Relaxed structures from a DFT study of interstitial F at the metastable form of the coincidence interface of tetragonal MoSi2(110) with O-terminated α-quartz SiO2(0001)

They can include metastable forms and reference structures, such as a clean host or a free molecule. Learned potentials proposed many of the starting structures, and made any amorphous part.

A periodic cell (FMo47O84Si129), relaxed in r2SCAN with the first 48 atoms held:
261
Lattice="13.5521 0 0 6.7438 11.755 0 -0.3492 -0.0214 22.9423" pbc="T T T"
Si 16.511 5.204 0.283
Si 14.201 8.97 0.311
Si 11.928 5.315 0.405
Si 16.348 10.415 0.366
Si 7.39 2.471 0.475
Si 7.372 5.053 0.524
Si 7.349 10.39 0.49
Si 11.913 10.464 0.505
Si 9.685 6.475 0.552
Si 2.932 2.704 0.697
Mo 14.153 3.912 0.733
Mo 16.514 7.814 0.707
Mo 9.684 11.626 0.666
Mo 9.665 3.846 0.772
Si 14.214 6.468 0.814
Mo 7.365 7.794 0.77
Mo 11.899 7.837 0.845
Mo 18.674 11.575 0.752
Mo 14.141 11.664 0.805
Si 5.2 1.276 0.875
Si 9.543 1.252 0.949
Mo 5.162 3.832 0.851
Si 5.188 6.374 0.884
Si 9.77 9.127 0.893
Si 18.676 9.068 0.992
Si 13.552 1.611 1.136
Si 11.629 4.915 20.429
Si 16.412 6.561 20.674
Si 6.897 3.696 20.789
Si 12.889 10.057 20.752
Si 10.749 0.169 20.889
Si 2.037 1.526 20.91
O 11.441 3.391 20.943
Si 7.869 8.209 20.998
O 2.691 5.187 21.535
O 13.506 8.804 21.571
O 2.252 0.127 21.681
O 7.321 2.45 21.734
O 11.479 5.898 21.707
O 16.265 7.817 21.652
O 6.627 4.956 21.784
O 17.121 10.687 21.896
O 12.354 11.065 21.929
O 11.217 1.247 22.045
O 7.086 9.258 22.014
O 1.825 2.641 22.101
O 8.364 7.029 22.054
Si 11.406 2.902 22.54
Mo 1.789 1.878 2.918
Si 8.564 3.198 2.94
Si 10.796 4.497 2.888
Si 15.298 4.523 2.928
Si 15.341 7.14 2.949
Si 13.05 8.447 2.947
Si 8.54 11.031 2.918
Si 13.058 11.013 2.931
Si 17.536 11.028 2.919
Si 8.521 0.546 3.038
Si 4.018 0.556 2.973
Mo 6.278 1.883 3.044
Mo 10.823 1.866 3.019
Si 4.037 3.222 2.995
Si 13.038 3.301 2.957
Si 6.291 4.474 2.958
Mo 4.022 5.825 3.042
Mo 8.545 5.82 2.967
Mo 13.063 5.835 2.993
Si 6.3 7.109 3.004
Si 10.812 7.125 2.972
Si 8.504 8.405 2.963
Si 17.52 8.414 3.048
Mo 6.284 9.723 3.044
Mo 15.313 9.722 3.046
Si 13.059 0.467 3.098
Mo 10.777 9.739 3.051
Si 5.173 1.239 5.218
Si 0.654 1.254 5.247
Si 9.701 1.253 5.235
Si 2.876 2.539 5.225
Si 11.926 2.552 5.249
Mo 9.681 3.847 5.237
Mo 14.187 3.842 5.231
Si 7.429 5.158 5.219
Si 11.928 5.163 5.241
Si 9.649 6.445 5.21
Si 5.132 6.451 5.235
Si 14.161 6.463 5.22
Si 9.664 9.074 5.227
Si 14.185 9.085 5.231
Si 16.412 10.373 5.243
Mo 9.635 11.702 5.241
Si 7.42 2.546 5.255
Mo 5.15 3.849 5.258
Si 2.884 5.16 5.257
Mo 7.401 7.759 5.256
Mo 11.922 7.764 5.254
Mo 16.427 7.769 5.286
Si 5.145 9.074 5.252
Si 7.398 10.361 5.263
Si 11.914 10.371 5.26
Mo 14.168 11.685 5.274
Mo 18.682 11.687 5.271
Si 4.011 0.575 7.458
Si 8.548 0.607 7.49
Si 13.028 0.589 7.52
Mo 1.749 1.898 7.496
Mo 6.291 1.89 7.507
Mo 10.792 1.91 7.499
Si 4.029 3.211 7.494
Si 8.567 3.207 7.538
Si 6.276 4.494 7.505
Mo 4.009 5.816 7.502
Mo 8.552 5.785 7.492
Mo 13.053 5.799 7.522
Si 6.277 7.104 7.519
Si 10.798 7.109 7.474
Si 15.3 7.131 7.504
Si 8.516 8.401 7.507
Si 13.065 8.434 7.535
Si 17.561 8.418 7.524
Mo 6.25 9.715 7.477
Mo 10.77 9.715 7.494
Si 8.497 11.023 7.505
Si 13.026 11.034 7.528
Si 17.559 11.05 7.528
Si 13.044 3.196 7.564
Si 10.8 4.48 7.567
Si 15.307 4.494 7.552
Mo 15.269 9.729 7.572
Mo 5.134 3.844 9.644
Si 5.083 1.258 9.673
Si 14.118 1.263 9.719
Si 2.903 2.46 9.691
Si 7.446 5.127 9.743
Si 9.651 6.442 9.728
Si 14.196 6.487 9.732
Mo 7.4 7.696 9.678
Mo 11.975 7.788 9.738
Si 7.327 10.306 9.741
Si 16.383 10.475 9.723
Mo 9.557 11.655 9.673
Mo 14.083 11.709 9.744
Mo 18.675 11.732 9.691
Si 9.758 1.281 9.757
Si 7.354 2.587 9.775
Mo 14.275 3.83 9.836
Mo 9.704 3.856 9.81
Si 12.019 5.083 9.803
Si 2.964 5.226 9.79
Si 5.128 6.438 9.777
Mo 16.4 7.849 9.756
Si 9.666 9.028 9.761
Si 5.189 9.108 9.784
Si 11.816 10.389 9.768
Mo 14.163 9.145 10.423
Mo 11.898 2.493 10.829
Si 8.853 11.381 11.926
Si 6.638 0.53 11.955
O 9.96 3.595 11.958
Si 15.484 3.898 11.957
Si 16.635 8.687 11.995
Si 7.613 6.91 12.082
Si 12.185 7.649 12.109
O 3.36 3.183 12.441
O 5.276 1.258 12.51
O 12.391 1.941 12.639
O 8.459 5.644 12.697
O 15.433 9.611 12.708
O 7.441 11.732 12.677
F 8.394 8.149 12.773
O 6.167 6.868 12.902
O 13.416 6.978 12.936
O 17.92 8.887 12.979
O 9.665 10.473 12.963
Si 9.287 4.351 13.225
O 15.159 4.908 13.185
O 11.134 8.177 13.223
O 7.488 0.187 13.299
Si 4.401 2.332 13.382
Si 13.294 0.967 13.562
Si 5.401 7.936 13.834
Si 14.224 5.998 13.942
Si 10.387 9.431 13.941
Si 15.122 10.724 13.898
O 5.489 3.298 14.075
O 8.183 3.467 14.095
O 10.485 4.821 14.242
O 3.468 1.526 14.426
O 12.335 0.089 14.532
O 14.354 1.806 14.475
O 16.491 11.315 14.472
O 6.512 8.876 14.552
O 11.591 10.306 14.572
O 13.118 5.208 14.797
O 15.264 6.923 14.774
O 4.431 7.146 14.859
Si 6.831 3.395 15.005
O 9.318 8.914 15.023
O 14.219 10.014 15.024
Si 2.146 1.636 15.371
Si 11.613 5.008 15.382
Si 17.757 11.63 15.436
Si 7.799 8.639 15.527
Si 16.613 6.93 15.69
Si 12.737 10.121 15.687
O 6.631 4.714 15.914
O 6.854 2.086 15.975
O 7.711 7.108 15.996
O 2.105 0.279 16.251
O 10.707 1.213 16.294
O 2.268 2.968 16.254
O 11.703 3.683 16.303
O 11.266 6.334 16.252
O 3.194 5.484 16.382
O 12.454 8.743 16.448
O 17.948 10.363 16.428
O 12.654 11.414 16.634
O 16.454 8.163 16.728
O 7.627 9.668 16.751
Si 7.19 5.877 16.884
Si 6.448 1.079 17.18
Si 11.146 2.473 17.212
Si 2.546 4.248 17.191
Si 11.844 7.477 17.24
Si 8.338 10.973 17.369
Si 17.213 9.38 17.494
O 8.493 5.306 17.64
O 14.682 4.735 17.79
O 6.01 6.373 17.884
O 7.803 0.747 18.012
O 9.847 3.025 18.007
O 5.25 1.698 18.082
O 13.098 6.894 18.066
O 12.313 1.986 18.233
O 10.612 8.017 18.151
O 7.164 11.662 18.21
O 3.612 3.805 18.309
O 16.106 10.271 18.287
O 9.601 10.501 18.278
O 4.791 8.714 18.452
Si 9.238 4.358 18.699
Si 14.053 5.828 18.809
Si 15.217 11.425 19.013
Si 13.118 0.902 19.125
Si 4.423 2.659 19.101
Si 5.445 7.347 19.062
Si 10.239 9.264 19.118
O 10.471 5.206 19.333
O 15.267 6.603 19.52
O 8.13 3.952 19.791
O 13.116 5.023 19.835
O 11.613 9.703 19.831
O 14.025 10.741 19.845
O 12.046 -0.015 19.946
O 4.316 6.585 19.923
O 9.464 0.516 19.992
O 3.334 1.83 19.976
O 5.514 3.391 20.027
O 6.748 7.703 19.968
O 0.64 1.624 20.09
O 9.14 8.796 20.22

A periodic cell (FMo47O84Si129), relaxed in r2SCAN with the first 48 atoms held:
261
Lattice="13.5521 0 0 6.7438 11.755 0 -0.3492 -0.0214 22.9423" pbc="T T T"
Si 16.511 5.204 0.283
Si 14.201 8.97 0.311
Si 11.928 5.315 0.405
Si 16.348 10.415 0.366
Si 7.39 2.471 0.475
Si 7.372 5.053 0.524
Si 7.349 10.39 0.49
Si 11.913 10.464 0.505
Si 9.685 6.475 0.552
Si 2.932 2.704 0.697
Mo 14.153 3.912 0.733
Mo 16.514 7.814 0.707
Mo 9.684 11.626 0.666
Mo 9.665 3.846 0.772
Si 14.214 6.468 0.814
Mo 7.365 7.794 0.77
Mo 11.899 7.837 0.845
Mo 18.674 11.575 0.752
Mo 14.141 11.664 0.805
Si 5.2 1.276 0.875
Si 9.543 1.252 0.949
Mo 5.162 3.832 0.851
Si 5.188 6.374 0.884
Si 9.77 9.127 0.893
Si 18.676 9.068 0.992
Si 13.552 1.611 1.136
Si 11.629 4.915 20.429
Si 16.412 6.561 20.674
Si 6.897 3.696 20.789
Si 12.889 10.057 20.752
Si 10.749 0.169 20.889
Si 2.037 1.526 20.91
O 11.441 3.391 20.943
Si 7.869 8.209 20.998
O 2.691 5.187 21.535
O 13.506 8.804 21.571
O 2.252 0.127 21.681
O 7.321 2.45 21.734
O 11.479 5.898 21.707
O 16.265 7.817 21.652
O 6.627 4.956 21.784
O 17.121 10.687 21.896
O 12.354 11.065 21.929
O 11.217 1.247 22.045
O 7.086 9.258 22.014
O 1.825 2.641 22.101
O 8.364 7.029 22.054
Si 11.406 2.902 22.54
Mo 1.794 1.878 2.916
Si 8.571 3.199 2.94
Si 10.802 4.497 2.885
Si 15.304 4.522 2.926
Si 15.346 7.14 2.948
Si 13.055 8.447 2.945
Si 8.546 11.03 2.92
Si 13.064 11.013 2.932
Si 17.542 11.028 2.918
Si 8.528 0.545 3.037
Si 4.024 0.556 2.973
Mo 6.285 1.882 3.041
Mo 10.83 1.866 3.019
Si 4.043 3.221 2.994
Si 13.043 3.301 2.958
Si 6.298 4.474 2.956
Mo 4.029 5.825 3.04
Mo 8.552 5.82 2.969
Mo 13.068 5.835 2.993
Si 6.307 7.109 3.004
Si 10.817 7.125 2.973
Si 8.509 8.404 2.963
Si 17.528 8.413 3.047
Mo 6.29 9.723 3.044
Mo 10.782 9.739 3.05
Mo 15.32 9.722 3.041
Si 13.066 0.467 3.098
Si 5.183 1.239 5.216
Si 0.665 1.253 5.245
Si 9.712 1.252 5.236
Si 2.888 2.539 5.221
Si 7.431 2.544 5.25
Si 11.935 2.552 5.25
Mo 14.197 3.841 5.228
Mo 9.69 3.852 5.241
Si 7.44 5.159 5.218
Si 11.938 5.163 5.242
Si 9.659 6.445 5.21
Si 5.144 6.452 5.233
Si 14.171 6.461 5.215
Si 9.675 9.076 5.229
Si 14.196 9.084 5.227
Si 16.424 10.372 5.239
Mo 9.645 11.702 5.239
Mo 5.162 3.851 5.252
Si 2.895 5.159 5.251
Mo 7.415 7.759 5.261
Mo 11.931 7.763 5.253
Mo 16.44 7.768 5.279
Si 5.16 9.074 5.25
Si 7.41 10.362 5.264
Si 11.925 10.372 5.259
Mo 14.181 11.683 5.268
Mo 18.695 11.686 5.272
Si 4.03 0.576 7.464
Si 8.56 0.603 7.498
Si 13.045 0.59 7.515
Mo 1.766 1.897 7.491
Mo 6.301 1.891 7.484
Mo 10.803 1.91 7.5
Si 4.046 3.206 7.484
Si 8.588 3.21 7.519
Si 6.289 4.497 7.503
Si 15.325 4.491 7.541
Mo 4.025 5.815 7.493
Mo 8.556 5.795 7.517
Mo 13.066 5.795 7.516
Si 6.293 7.106 7.519
Si 10.815 7.112 7.472
Si 15.313 7.128 7.488
Si 8.537 8.406 7.513
Si 13.085 8.438 7.53
Si 17.579 8.42 7.516
Mo 6.275 9.703 7.488
Mo 10.787 9.718 7.492
Si 8.518 11.025 7.511
Si 13.043 11.034 7.524
Si 17.575 11.049 7.521
Si 13.058 3.192 7.565
Si 10.815 4.479 7.578
Mo 15.29 9.718 7.559
Mo 5.155 3.846 9.626
Si 0.601 1.254 9.713
Si 5.135 1.25 9.699
Si 2.942 2.457 9.685
Si 7.402 2.579 9.709
Si 9.697 6.459 9.718
Si 14.225 6.478 9.714
Mo 7.442 7.721 9.727
Mo 12.003 7.79 9.72
Mo 16.426 7.837 9.73
Si 16.405 10.478 9.709
Mo 9.579 11.662 9.682
Mo 14.108 11.7 9.713
Mo 18.695 11.735 9.68
Si 9.766 1.295 9.787
Mo 14.3 3.825 9.823
Mo 9.718 3.873 9.846
Si 7.451 5.119 9.758
Si 12.048 5.077 9.807
Si 2.978 5.218 9.775
Si 5.128 6.445 9.756
Si 9.709 9.05 9.768
Si 5.199 9.123 9.789
Si 7.341 10.325 9.756
Si 11.857 10.404 9.778
Mo 14.193 9.153 10.384
Mo 11.982 2.452 10.806
Si 15.517 3.874 11.94
Si 8.868 11.322 11.931
Si 6.789 0.878 11.996
O 9.868 3.776 11.972
Si 7.502 6.797 11.963
Si 16.62 8.658 11.96
F 7.381 2.402 12.135
Si 12.271 7.567 12.061
O 3.405 3.177 12.397
O 5.229 1.175 12.527
O 12.439 1.937 12.617
O 15.421 9.575 12.67
O 7.497 11.733 12.726
O 8.552 5.909 12.835
O 6.113 6.745 12.864
O 13.492 6.884 12.883
O 9.516 10.166 12.852
O 17.904 8.818 12.953
O 15.187 4.826 13.213
O 11.236 8.085 13.19
O 7.539 0.172 13.269
Si 9.294 4.503 13.288
Si 4.407 2.296 13.366
Si 13.294 0.942 13.573
Si 5.385 7.862 13.785
Si 14.274 5.947 13.944
Si 10.35 9.255 13.872
Si 15.069 10.671 13.869
O 5.485 3.26 14.095
O 8.201 3.696 14.224
O 10.56 4.886 14.246
O 3.405 1.523 14.382
O 6.569 8.777 14.403
O 12.265 0.048 14.452
O 14.287 1.769 14.564
O 11.379 10.231 14.632
O 16.428 11.169 14.563
O 15.317 6.894 14.745
O 13.172 5.214 14.848
O 9.262 8.512 14.789
O 4.466 7.125 14.88
O 14.064 9.931 14.89
Si 6.81 3.461 15.033
Si 2.138 1.717 15.38
Si 11.659 5.025 15.412
Si 17.731 11.603 15.426
Si 7.794 8.584 15.456
Si 12.638 10.123 15.643
Si 16.631 6.965 15.7
O 6.509 4.772 15.931
O 6.903 2.163 16.015
O 2.29 3.132 16.113
O 10.695 1.225 16.23
O 7.572 7.192 16.198
O 11.71 3.688 16.317
O 11.305 6.348 16.28
O 2.177 0.481 16.418
O 3.219 5.59 16.509
O 12.417 8.803 16.521
O 7.775 9.836 16.45
O 18.02 10.401 16.478
O 12.642 11.484 16.493
O 16.447 8.254 16.656
Si 7.136 5.848 16.951
Si 6.461 1.093 17.149
Si 11.156 2.448 17.191
Si 2.555 4.292 17.194
Si 11.855 7.494 17.275
Si 8.383 11.023 17.342
Si 17.241 9.397 17.492
O 8.484 5.232 17.595
O 14.676 4.726 17.802
O 7.801 0.696 17.978
O 9.874 2.987 18.024
O 5.985 6.244 18.012
O 5.267 1.674 18.087
O 13.126 6.922 18.081
O 12.335 1.914 18.178
O 10.608 7.98 18.194
O 9.604 10.461 18.249
O 7.147 11.54 18.225
O 3.597 3.752 18.288
O 16.142 10.268 18.312
O 4.799 8.657 18.418
Si 9.245 4.327 18.689
Si 14.06 5.832 18.813
Si 15.224 11.415 19.014
Si 13.13 0.846 19.103
Si 4.432 2.638 19.098
Si 5.444 7.318 19.094
Si 10.24 9.252 19.128
O 10.47 5.191 19.324
O 15.287 6.601 19.507
O 8.135 3.945 19.79
O 13.117 5.034 19.838
O 11.615 9.711 19.825
O 14.033 10.733 19.848
O 9.462 0.521 19.992
O 0.66 1.592 20.047
O 3.35 1.82 19.992
O 5.518 3.39 20.016
O 4.329 6.586 19.98
O 6.756 7.722 19.959
O 18.79 11.726 19.951
O 9.143 8.809 20.237

A periodic cell (FMo47O84Si129), relaxed in r2SCAN with the first 48 atoms held:
261
Lattice="13.5521 0 0 6.7438 11.755 0 -0.3492 -0.0214 22.9423" pbc="T T T"
Si 16.511 5.204 0.283
Si 14.201 8.97 0.311
Si 11.928 5.315 0.405
Si 16.348 10.415 0.366
Si 7.39 2.471 0.475
Si 7.372 5.053 0.524
Si 7.349 10.39 0.49
Si 11.913 10.464 0.505
Si 9.685 6.475 0.552
Si 2.932 2.704 0.697
Mo 14.153 3.912 0.733
Mo 16.514 7.814 0.707
Mo 9.684 11.626 0.666
Mo 9.665 3.846 0.772
Si 14.214 6.468 0.814
Mo 7.365 7.794 0.77
Mo 11.899 7.837 0.845
Mo 18.674 11.575 0.752
Mo 14.141 11.664 0.805
Si 5.2 1.276 0.875
Si 9.543 1.252 0.949
Mo 5.162 3.832 0.851
Si 5.188 6.374 0.884
Si 9.77 9.127 0.893
Si 18.676 9.068 0.992
Si 13.552 1.611 1.136
Si 11.629 4.915 20.429
Si 16.412 6.561 20.674
Si 6.897 3.696 20.789
Si 12.889 10.057 20.752
Si 10.749 0.169 20.889
Si 2.037 1.526 20.91
O 11.441 3.391 20.943
Si 7.869 8.209 20.998
O 2.691 5.187 21.535
O 13.506 8.804 21.571
O 2.252 0.127 21.681
O 7.321 2.45 21.734
O 11.479 5.898 21.707
O 16.265 7.817 21.652
O 6.627 4.956 21.784
O 17.121 10.687 21.896
O 12.354 11.065 21.929
O 11.217 1.247 22.045
O 7.086 9.258 22.014
O 1.825 2.641 22.101
O 8.364 7.029 22.054
Si 11.406 2.902 22.54
Mo 1.79 1.884 2.918
Si 8.565 3.204 2.942
Si 10.795 4.502 2.889
Si 15.299 4.528 2.927
Si 15.343 7.146 2.948
Si 13.051 8.453 2.946
Si 8.542 11.036 2.921
Si 13.059 11.02 2.932
Si 17.538 11.034 2.919
Si 4.02 0.562 2.976
Si 8.522 0.553 3.039
Mo 6.28 1.888 3.045
Mo 10.823 1.872 3.021
Si 4.04 3.228 2.997
Si 13.038 3.306 2.956
Si 6.293 4.48 2.96
Mo 4.026 5.832 3.041
Mo 8.546 5.825 2.972
Mo 13.063 5.84 2.993
Si 6.303 7.115 3.005
Si 10.812 7.13 2.973
Si 8.505 8.409 2.965
Si 17.523 8.42 3.048
Mo 6.286 9.728 3.045
Mo 15.314 9.73 3.044
Si 13.06 0.473 3.1
Mo 10.777 9.744 3.051
Si 0.656 1.263 5.249
Si 5.175 1.251 5.223
Si 9.703 1.264 5.237
Si 2.881 2.55 5.225
Mo 9.68 3.861 5.245
Mo 14.19 3.852 5.226
Si 7.432 5.167 5.226
Si 11.929 5.172 5.243
Si 5.137 6.463 5.234
Si 9.65 6.454 5.213
Si 14.163 6.473 5.215
Si 9.666 9.085 5.231
Si 14.188 9.097 5.229
Si 16.415 10.384 5.242
Mo 9.638 11.711 5.243
Si 7.421 2.557 5.261
Si 11.928 2.563 5.251
Mo 5.155 3.858 5.26
Si 2.889 5.171 5.252
Mo 7.406 7.769 5.265
Mo 11.922 7.775 5.253
Mo 16.431 7.782 5.281
Si 5.152 9.085 5.253
Si 7.402 10.371 5.268
Si 11.916 10.383 5.26
Mo 14.17 11.697 5.276
Mo 18.687 11.695 5.274
Si 4.009 0.59 7.465
Si 8.551 0.625 7.492
Si 13.035 0.606 7.525
Mo 1.755 1.906 7.488
Mo 6.291 1.911 7.519
Mo 10.792 1.922 7.496
Si 4.032 3.227 7.501
Si 6.274 4.513 7.519
Si 15.307 4.507 7.526
Mo 4.021 5.835 7.49
Mo 8.545 5.808 7.521
Mo 13.053 5.817 7.51
Si 6.281 7.119 7.53
Si 10.803 7.123 7.474
Si 15.3 7.147 7.491
Si 8.525 8.416 7.519
Si 13.072 8.45 7.525
Si 17.569 8.436 7.516
Mo 6.264 9.717 7.495
Mo 10.773 9.733 7.494
Si 8.505 11.041 7.518
Si 13.027 11.051 7.528
Si 17.567 11.067 7.528
Si 8.57 3.222 7.551
Si 13.047 3.208 7.575
Si 10.805 4.492 7.577
Mo 15.273 9.747 7.568
Mo 11.942 -0.003 9.695
Si 5.072 1.275 9.676
Si 14.126 1.313 9.733
Si 2.882 2.49 9.696
Mo 5.109 3.866 9.67
Si 2.927 5.248 9.723
Si 9.696 6.464 9.724
Si 14.208 6.492 9.726
Mo 7.431 7.728 9.741
Mo 11.992 7.809 9.716
Mo 16.408 7.866 9.726
Si 16.389 10.501 9.715
Mo 9.556 11.68 9.697
Mo 14.084 11.73 9.739
Si 9.77 1.311 9.772
Si 7.342 2.6 9.792
Mo 9.71 3.879 9.835
Mo 14.293 3.873 9.784
Si 7.446 5.136 9.767
Si 12.042 5.08 9.817
Si 5.091 6.453 9.784
Si 5.189 9.137 9.793
Si 9.687 9.057 9.774
Si 7.33 10.338 9.76
Si 11.822 10.408 9.77
Mo 14.174 9.165 10.399
Mo 11.939 2.468 10.857
Si 6.662 0.599 11.946
Si 8.796 11.367 11.947
O 9.882 3.708 11.972
Si 15.495 3.812 12.045
Si 7.498 6.795 11.98
Si 16.609 8.696 11.954
Si 12.251 7.654 12.065
O 3.583 3.353 12.292
O 5.303 1.285 12.548
O 12.366 1.925 12.674
O 15.439 9.646 12.668
O 7.393 11.709 12.705
O 8.531 5.848 12.813
F 14.855 2.629 12.918
O 6.126 6.764 12.9
O 13.466 7.024 12.925
O 17.889 8.82 12.949
O 9.485 10.259 12.896
O 15.298 5.091 13.055
O 11.192 8.176 13.166
O 7.572 0.273 13.259
Si 9.269 4.443 13.264
Si 4.383 2.385 13.352
Si 13.207 0.879 13.617
Si 5.328 7.845 13.805
Si 14.266 5.998 13.892
Si 10.247 9.264 13.889
Si 15.012 10.696 13.874
O 8.118 3.566 14.066
O 5.434 3.274 14.197
O 3.309 1.573 14.273
O 10.473 4.827 14.294
O 18.824 11.699 14.332
O 6.446 8.764 14.517
O 13.14 5.127 14.656
O 9.123 8.417 14.663
O 13.878 9.931 14.72
O 16.276 11.149 14.736
O 4.36 7.07 14.827
O 11.193 10.193 14.801
O 14.134 1.409 14.86
O 15.194 6.9 14.868
Si 6.811 3.487 15.039
Si 2.098 1.687 15.382
Si 11.674 5.014 15.356
Si 17.67 11.59 15.447
Si 7.744 8.634 15.478
Si 16.571 6.95 15.723
Si 12.566 10.137 15.652
O 6.644 4.891 15.828
O 2.201 3.175 15.995
O 6.924 2.258 16.102
O 10.729 1.254 16.205
O 11.401 6.396 16.172
O 11.748 3.725 16.333
O 7.874 9.999 16.3
O 7.567 7.344 16.402
O 12.675 11.543 16.413
O 2.381 0.579 16.538
O 3.196 5.583 16.542
O 18.012 10.422 16.523
O 12.489 8.85 16.601
O 16.454 8.256 16.667
Si 7.173 5.896 16.974
Si 6.502 1.101 17.159
Si 11.186 2.467 17.18
Si 2.54 4.245 17.153
Si 11.907 7.49 17.252
Si 8.463 11.085 17.329
Si 17.256 9.381 17.514
O 8.514 5.25 17.598
O 14.692 4.654 17.845
O 7.853 0.647 17.937
O 9.893 2.996 18.01
O 5.986 6.168 18.039
O 13.158 6.869 18.047
O 5.332 1.604 18.162
O 12.349 1.916 18.175
O 3.623 3.636 18.173
O 10.647 7.94 18.179
O 9.62 10.411 18.24
O 7.193 11.559 18.203
O 4.833 8.62 18.399
O 16.165 10.223 18.377
Si 9.254 4.324 18.688
Si 14.078 5.795 18.815
Si 15.24 11.393 19.021
Si 13.144 0.84 19.09
Si 4.451 2.605 19.093
Si 5.456 7.281 19.095
Si 10.258 9.208 19.118
O 10.473 5.191 19.327
O 15.295 6.589 19.5
O 8.133 3.935 19.779
O 11.621 9.683 19.828
O 14.024 10.746 19.848
O 13.121 5.032 19.853
O 18.792 11.728 19.941
O 9.46 0.523 19.997
O 3.355 1.825 20.003
O 5.51 3.408 20.01
O 4.331 6.577 19.988
O 6.763 7.704 19.96
O 0.661 1.587 20.05
O 9.153 8.776 20.226
